Relaxed structures: P63/mmc C(0001) on P63/mmc NiSb(10-10)

19 cells of C(0001) on 5 of NiSb(10-10), with [5-4-10] along [1-21-3]; the film is strained by +2.3% and −1.6% in the plane and +0.2% along its normal. The learned potential PET-MAD placed the film on the substrate, for up to three pairs of terminations. DFT then relaxed up to 6 Å on each side of the interface, with the rest of the substrate held and the rest of the film rigid, and the same atoms of each slab alone.

The strained slab of P63/mmc C(0001) alone (C152), relaxed in r2SCAN+rVV10:
152
Lattice="3.9148 5.1015 0 -11.7445 10.203 0 0 0 24" pbc="T T F"
C 0.264 1.034 6.962
C -2.003 2.108 6.96
C 0.888 2.294 6.964
C -1.378 3.367 6.964
C 0.059 3.453 6.961
C -3.647 4.439 6.964
C -2.21 4.522 6.961
C 0.682 4.711 6.964
C 2.119 4.793 6.962
C -5.914 5.513 6.964
C -4.476 5.595 6.962
C -1.585 5.78 6.963
C -0.148 5.866 6.962
C 2.741 6.052 6.963
C -6.743 6.67 6.961
C -3.854 6.855 6.964
C -2.416 6.937 6.962
C 0.474 7.126 6.964
C -6.12 7.93 6.964
C -4.683 8.012 6.961
C -1.794 8.198 6.963
C -0.356 8.283 6.961
C -8.386 9.004 6.964
C -6.949 9.087 6.962
C -4.06 9.271 6.964
C -2.623 9.355 6.962
C -10.652 10.079 6.963
C -9.215 10.16 6.962
C -6.323 10.346 6.964
C -4.886 10.43 6.962
C -8.591 11.419 6.964
C -7.153 11.504 6.961
C -4.266 11.689 6.964
C -9.419 12.578 6.961
C -6.531 12.765 6.965
C -5.093 12.847 6.961
C -8.798 13.838 6.964
C -7.361 13.922 6.961
C -0.504 2.224 10.351
C 0.933 2.307 10.353
C -2.772 3.296 10.351
C -1.335 3.38 10.352
C 1.554 3.566 10.352
C -3.601 4.455 10.353
C -0.711 4.64 10.351
C 0.726 4.724 10.352
C 3.615 4.908 10.352
C -5.868 5.53 10.352
C -2.978 5.713 10.351
C -1.541 5.797 10.353
C 1.35 5.984 10.351
C 2.787 6.067 10.352
C -5.244 6.788 10.351
C -3.806 6.871 10.352
C -0.919 7.056 10.35
C 0.518 7.139 10.352
C -7.511 7.862 10.351
C -6.073 7.945 10.352
C -3.183 8.132 10.351
C -1.746 8.215 10.352
C -9.776 8.937 10.351
C -8.339 9.02 10.352
C -5.451 9.204 10.35
C -4.014 9.288 10.352
C -1.123 9.474 10.351
C -10.607 10.093 10.353
C -7.716 10.28 10.351
C -6.279 10.361 10.352
C -3.389 10.546 10.351
C -9.983 11.353 10.352
C -8.546 11.436 10.352
C -5.657 11.622 10.351
C -4.219 11.704 10.352
C -7.923 12.695 10.352
C -6.486 12.78 10.352
C -8.753 13.851 10.352
C 0.287 1.05 13.742
C -1.979 2.124 13.742
C 0.91 2.308 13.742
C -1.356 3.382 13.742
C 0.081 3.467 13.742
C -3.623 4.456 13.742
C -2.185 4.541 13.742
C 0.704 4.724 13.742
C 2.142 4.809 13.742
C -5.889 5.53 13.742
C -4.452 5.615 13.742
C -1.562 5.798 13.742
C -0.125 5.883 13.742
C 2.765 6.067 13.742
C -6.718 6.689 13.742
C -3.829 6.872 13.742
C -2.391 6.957 13.742
C 0.498 7.141 13.742
C -6.095 7.947 13.742
C -4.658 8.031 13.742
C -1.768 8.215 13.742
C -0.331 8.3 13.742
C -8.362 9.021 13.742
C -6.924 9.105 13.742
C -4.035 9.289 13.742
C -2.597 9.374 13.742
C -10.628 10.095 13.742
C -9.191 10.179 13.742
C -6.301 10.363 13.742
C -4.864 10.448 13.742
C -8.568 11.437 13.742
C -7.13 11.522 13.742
C -4.241 11.706 13.742
C -9.397 12.596 13.742
C -6.507 12.779 13.742
C -5.07 12.864 13.742
C -8.774 13.853 13.742
C -7.336 13.938 13.742
C -1.118 0.997 17.262
C -0.495 2.255 17.261
C 0.943 2.34 17.262
C -2.761 3.329 17.261
C -1.324 3.414 17.262
C 1.566 3.598 17.261
C -5.028 4.403 17.261
C -3.59 4.488 17.262
C -0.701 4.671 17.261
C 0.737 4.756 17.262
C 3.626 4.94 17.261
C -5.857 5.562 17.262
C -2.967 5.745 17.261
C -1.53 5.83 17.262
C 1.36 6.014 17.261
C -5.234 6.819 17.261
C -3.796 6.904 17.262
C -0.907 7.088 17.261
C 0.531 7.173 17.262
C -7.5 7.893 17.261
C -6.063 7.978 17.262
C -3.173 8.162 17.261
C -1.736 8.247 17.262
C -9.767 8.967 17.261
C -8.329 9.052 17.262
C -5.44 9.236 17.261
C -4.002 9.321 17.262
C -10.596 10.126 17.262
C -7.706 10.31 17.261
C -6.269 10.395 17.262
C -3.379 10.579 17.261
C -9.973 11.384 17.261
C -8.535 11.469 17.262
C -5.646 11.652 17.261
C -4.208 11.737 17.262
C -7.912 12.726 17.261
C -6.475 12.811 17.262
C -8.741 13.885 17.262
